Relaxed structures: I41/a CaMoO4(001) on P21/c TaON(100)

1 cell of CaMoO4(001) on 1 of TaON(100), with [010] along [010]; the film is strained by −0.7% and −3.4% in the plane and +1.6% along its normal. The learned potential PET-MAD placed the film on the substrate, for up to three pairs of terminations. DFT then relaxed up to 6 Å on each side of the interface, with the rest of the substrate held and the rest of the film rigid, and the same atoms of each slab alone.

The interface (7 Ca, 7 Mo, 16 N, 44 O and 16 Ta atoms), relaxed in r2SCAN+rVV10:
90
Lattice="5.0313 0 0 0 5.1739 0 0 0 53.76" pbc="T T F"
O 1.169 0.209 7.401
O 1.349 2.797 7.401
Ta 2.157 1.401 8.543
Ta 0.357 3.987 8.546
N 3.767 0.172 9.134
N 3.779 2.757 9.136
N 1.295 0.059 9.888
N 1.22 2.645 9.889
Ta 4.754 1.399 10.503
Ta 2.793 3.986 10.501
O 3.395 2.288 11.629
O 4.152 4.875 11.628
O 0.858 1.373 12.282
O 1.659 3.96 12.28
Ta 2.291 2.242 13.385
Ta 0.225 4.829 13.385
N 3.742 0.995 14.117
N 3.805 3.582 14.117
N 1.29 0.886 14.676
N 1.226 3.473 14.676
Ta 4.807 2.226 15.407
Ta 2.74 4.813 15.407
O 4.168 0.496 16.531
O 3.379 3.083 16.531
O 0.864 2.208 17.149
O 1.652 4.795 17.149
Ta 0.225 0.478 18.273
Ta 2.291 3.065 18.273
N 3.742 1.818 19.005
N 3.805 4.405 19.005
N 1.29 1.709 19.564
N 1.226 4.296 19.564
Ta 2.74 0.463 20.295
Ta 4.807 3.049 20.295
O 4.172 1.318 21.414
O 3.374 3.904 21.413
O 1.643 0.438 22.041
O 0.871 3.024 22.044
Ta 0.244 1.302 23.165
Ta 2.269 3.894 23.164
N 3.799 0.054 23.831
N 3.746 2.642 23.842
N 1.307 2.545 24.494
N 1.204 5.13 24.481
Ta 2.81 1.304 25.153
Ta 4.738 3.879 25.159
O 3.377 4.777 26.232
O 4.179 2.159 26.264
O 0.678 4.218 27.096
O 1.907 1.612 27.177
Ca 4.011 0.562 28.147
Mo 1.419 3.009 28.151
O 2.75 3.795 29.009
O 0.204 2.314 29.235
O 0.232 4.882 30.028
O 2.684 1.273 30.058
Mo 1.424 0.523 31.047
Ca 3.934 3.111 31.015
O 0.61 1.778 32.009
O 2.217 4.417 31.992
O 3.112 1.759 32.901
O 4.747 4.447 32.896
Mo 3.929 0.513 33.87
Ca 1.413 3.101 33.886
O 0.124 1.327 34.857
O 2.71 4.867 34.862
O 2.711 2.28 35.774
O 0.122 3.914 35.777
Ca 1.414 0.513 36.751
Mo 3.928 3.101 36.767
O 4.747 1.86 37.74
O 3.112 4.347 37.736
O 2.231 1.86 38.639
O 0.597 4.346 38.643
Ca 3.928 0.514 39.628
Mo 1.413 3.1 39.612
O 0.194 2.28 40.604
O 2.64 3.914 40.599
O 2.65 1.317 41.543
O 0.181 4.879 41.542
Mo 1.413 0.514 42.521
Ca 3.928 3.1 42.514
O 0.577 1.765 43.471
O 2.245 4.436 43.469
O 3.059 1.791 44.43
O 4.796 4.407 44.435
Mo 3.925 0.512 45.349
Ca 1.411 3.098 45.312
O 0.047 1.388 46.333
O 2.765 4.813 46.331

The strained slab of I41/a CaMoO4(001) alone (7 Ca, 7 Mo and 28 O atoms), relaxed in r2SCAN+rVV10:
42
Lattice="5.0313 0 0 0 5.1739 0 0 0 33.6" pbc="T T F"
O 2.266 1.907 7.236
O 0.565 4.248 7.237
Mo 1.415 3.077 8.222
Ca 3.931 0.489 8.259
O 0.146 2.206 9.146
O 2.685 3.945 9.147
O 2.642 1.318 10.103
O 0.19 4.832 10.102
Ca 3.931 3.076 11.045
Mo 1.416 0.488 11.08
O 0.607 1.745 12.036
O 2.225 4.408 12.039
O 3.115 1.733 12.955
O 4.749 4.42 12.95
Mo 3.931 0.487 13.923
Ca 1.415 3.075 13.939
O 0.126 1.301 14.91
O 2.712 4.84 14.915
O 2.713 2.253 15.828
O 0.124 3.887 15.831
Ca 1.416 0.486 16.804
Mo 3.931 3.074 16.821
O 4.75 1.833 17.793
O 3.115 4.32 17.79
O 2.233 1.833 18.692
O 0.599 4.32 18.697
Ca 3.93 0.488 19.681
Mo 1.415 3.074 19.666
O 0.196 2.253 20.658
O 2.642 3.888 20.652
O 2.652 1.29 21.596
O 0.183 4.852 21.596
Mo 1.415 0.488 22.575
Ca 3.93 3.073 22.568
O 0.58 1.738 23.524
O 2.248 4.409 23.523
O 3.062 1.764 24.484
O 4.799 4.381 24.488
Mo 3.927 0.485 25.403
Ca 1.413 3.071 25.366
O 0.049 1.361 26.387
O 2.768 4.787 26.384
